Relaxed structures: Im-3m Li(110) on Pm-3m ThRh3(111)

10 cells of Li(110) on 3 of ThRh3(111), with [1-13] along [10-1]; the film is strained by +2.1% and +0.0% in the plane and −1.0% along its normal. The learned potential PET-MAD placed the film on the substrate, for up to three pairs of terminations. DFT then relaxed up to 6 Å on each side of the interface, with the rest of the substrate held and the rest of the film rigid, and the same atoms of each slab alone.

The interface (Li50Rh45Th15), relaxed in r2SCAN+rVV10:
110
Lattice="5.791 0 0 -2.8955 15.0455 0 0 0 34.56" pbc="T T F"
Th -0.001 3.34 6.698
Th 2.894 8.356 6.698
Th -0.002 13.371 6.698
Rh 1.489 0.862 6.868
Rh 4.31 0.85 6.869
Rh 2.897 3.297 6.87
Rh 1.415 5.865 6.869
Rh 4.385 5.878 6.868
Rh 0.001 8.312 6.87
Rh -1.481 10.881 6.869
Rh 1.489 10.893 6.868
Rh 2.897 13.327 6.87
Th 0.001 0 9.115
Rh 1.427 2.519 9.131
Rh 4.362 2.52 9.127
Rh -0.001 4.989 9.135
Th 2.897 5.015 9.115
Rh 1.466 7.535 9.127
Rh 4.322 7.534 9.131
Th 0.001 10.03 9.115
Rh 2.894 10.005 9.135
Rh 1.427 12.549 9.131
Rh -1.429 12.551 9.127
Rh -0.001 15.02 9.135
Rh 0 1.672 11.466
Th 2.895 1.672 11.466
Rh 1.448 4.179 11.466
Rh 4.343 4.179 11.466
Th 0 6.687 11.466
Rh 2.895 6.687 11.466
Rh -1.448 9.194 11.466
Rh 1.448 9.194 11.466
Rh 0 11.702 11.466
Th 2.896 11.702 11.466
Rh -1.448 14.21 11.466
Rh 1.448 14.21 11.466
Rh 1.438 0.839 13.794
Rh 4.347 0.835 13.808
Rh 2.886 3.34 13.811
Rh 1.442 5.848 13.808
Rh 4.323 5.849 13.777
Rh 0.008 8.36 13.764
Rh -1.464 10.873 13.805
Rh 1.459 10.869 13.793
Th -0.028 13.378 13.845
Rh 2.879 13.376 13.794
Th -0.027 3.333 13.887
Th 2.894 8.372 13.891
Th -0.004 10.027 16.043
Rh 2.923 0.063 16.133
Rh 1.513 2.475 16.123
Rh -0.005 5.027 16.148
Th 2.869 5.047 16.115
Rh -1.273 7.441 16.064
Rh 1.381 12.542 16.077
Th -2.867 14.998 16.115
Rh 1.496 7.535 16.217
Rh -1.571 12.461 16.191
Rh 4.337 2.485 16.341
Rh 2.888 10.044 16.345
Li -0.211 13.487 18.129
Li 2.493 1.489 18.179
Li 0.45 3.51 18.161
Li 0.215 6.545 18.173
Li 3.474 7.958 18.188
Li 2.292 12.098 18.222
Li 1.438 9.28 18.633
Li -1.455 10.753 18.616
Li 3.772 3.887 18.743
Li 5.007 1.16 18.755
Li 2.21 6.959 20.71
Li -2.247 13.175 20.699
Li 1.625 4.011 20.823
Li -0.414 8.55 20.793
Li 0.353 11.533 20.789
Li 0.883 14.543 20.834
Li 1.258 1.097 20.852
Li -0.925 5.569 20.859
Li 2.874 10.088 20.993
Li 4.314 2.519 21.109
Li 5.331 0.294 23.268
Li 2.725 1.799 23.268
Li 0.119 3.303 23.268
Li 3.304 4.808 23.268
Li 0.698 6.312 23.268
Li 3.883 7.817 23.268
Li 1.277 9.322 23.268
Li -1.329 10.826 23.268
Li 1.856 12.331 23.268
Li -0.75 13.835 23.268
Li 1.138 1.037 25.668
Li 4.323 2.542 25.668
Li 1.717 4.046 25.668
Li -0.889 5.551 25.668
Li 2.296 7.055 25.668
Li -0.31 8.56 25.668
Li 2.875 10.065 25.668
Li 0.269 11.569 25.668
Li -2.337 13.074 25.668
Li 0.848 14.578 25.668
Li 5.332 0.29 28.014
Li 2.726 1.795 28.014
Li 0.12 3.3 28.014
Li 3.305 4.804 28.014
Li 0.699 6.309 28.014
Li 3.884 7.813 28.014
Li 1.278 9.318 28.014
Li -1.328 10.822 28.014
Li 1.857 12.327 28.014
Li -0.749 13.831 28.014

The strained slab of Im-3m Li(110) alone (Li50), relaxed in r2SCAN+rVV10:
50
Lattice="5.791 0 0 -2.8955 15.0455 0 0 0 23.04" pbc="T T F"
Li 5.325 0.293 6.777
Li 2.719 1.798 6.777
Li 0.113 3.302 6.777
Li 3.298 4.807 6.777
Li 0.692 6.311 6.777
Li 3.877 7.816 6.777
Li 1.271 9.32 6.777
Li -1.335 10.825 6.777
Li 1.85 12.329 6.777
Li -0.755 13.834 6.777
Li 1.13 1.042 9.123
Li 4.315 2.546 9.123
Li 1.709 4.051 9.123
Li -0.897 5.556 9.123
Li 2.288 7.06 9.123
Li -0.318 8.565 9.123
Li 2.867 10.069 9.123
Li 0.261 11.574 9.123
Li -2.345 13.078 9.123
Li 0.84 14.583 9.123
Li 5.325 0.296 11.517
Li 2.719 1.8 11.517
Li 0.113 3.305 11.517
Li 3.298 4.809 11.517
Li 0.692 6.314 11.517
Li 3.877 7.818 11.517
Li 1.271 9.323 11.517
Li -1.335 10.828 11.517
Li 1.85 12.332 11.517
Li -0.756 13.837 11.517
Li 1.132 1.038 13.916
Li 4.317 2.543 13.916
Li 1.711 4.048 13.916
Li -0.895 5.552 13.916
Li 2.29 7.057 13.916
Li -0.316 8.561 13.916
Li 2.869 10.066 13.916
Li 0.263 11.57 13.916
Li -2.343 13.075 13.916
Li 0.842 14.579 13.916
Li 5.326 0.292 16.263
Li 2.72 1.796 16.263
Li 0.114 3.301 16.263
Li 3.299 4.805 16.263
Li 0.693 6.31 16.263
Li 3.878 7.814 16.263
Li 1.272 9.319 16.263
Li -1.334 10.823 16.263
Li 1.851 12.328 16.263
Li -0.755 13.833 16.263
